Relaxed structures from a DFT study of the gas-phase oxidative addition Pt(CH3)2 + SiH4 → PtH(SiH3)(CH3)2

They can include metastable forms and fragments. Learned potentials proposed many of the starting structures.

A free molecule (2 C, 10 H, 1 Pt and 1 Si atoms, singlet), relaxed in ωB97X-D3(BJ):
14
pbc="F F F"
Pt -0.098 -0.16 0.692
C 1.221 -0.43 -0.804
H 1.981 0.363 -0.786
H 1.698 -1.413 -0.684
H 0.67 -0.404 -1.755
C -0.83 -2.033 0.315
H -1 -2.246 -0.753
H -0.139 -2.8 0.707
H -1.796 -2.146 0.844
H 0.68 1.236 1.239
Si -0.429 2.167 0.356
H 0.287 3.392 0.814
H -1.797 2.239 0.942
H -0.449 2.233 -1.127
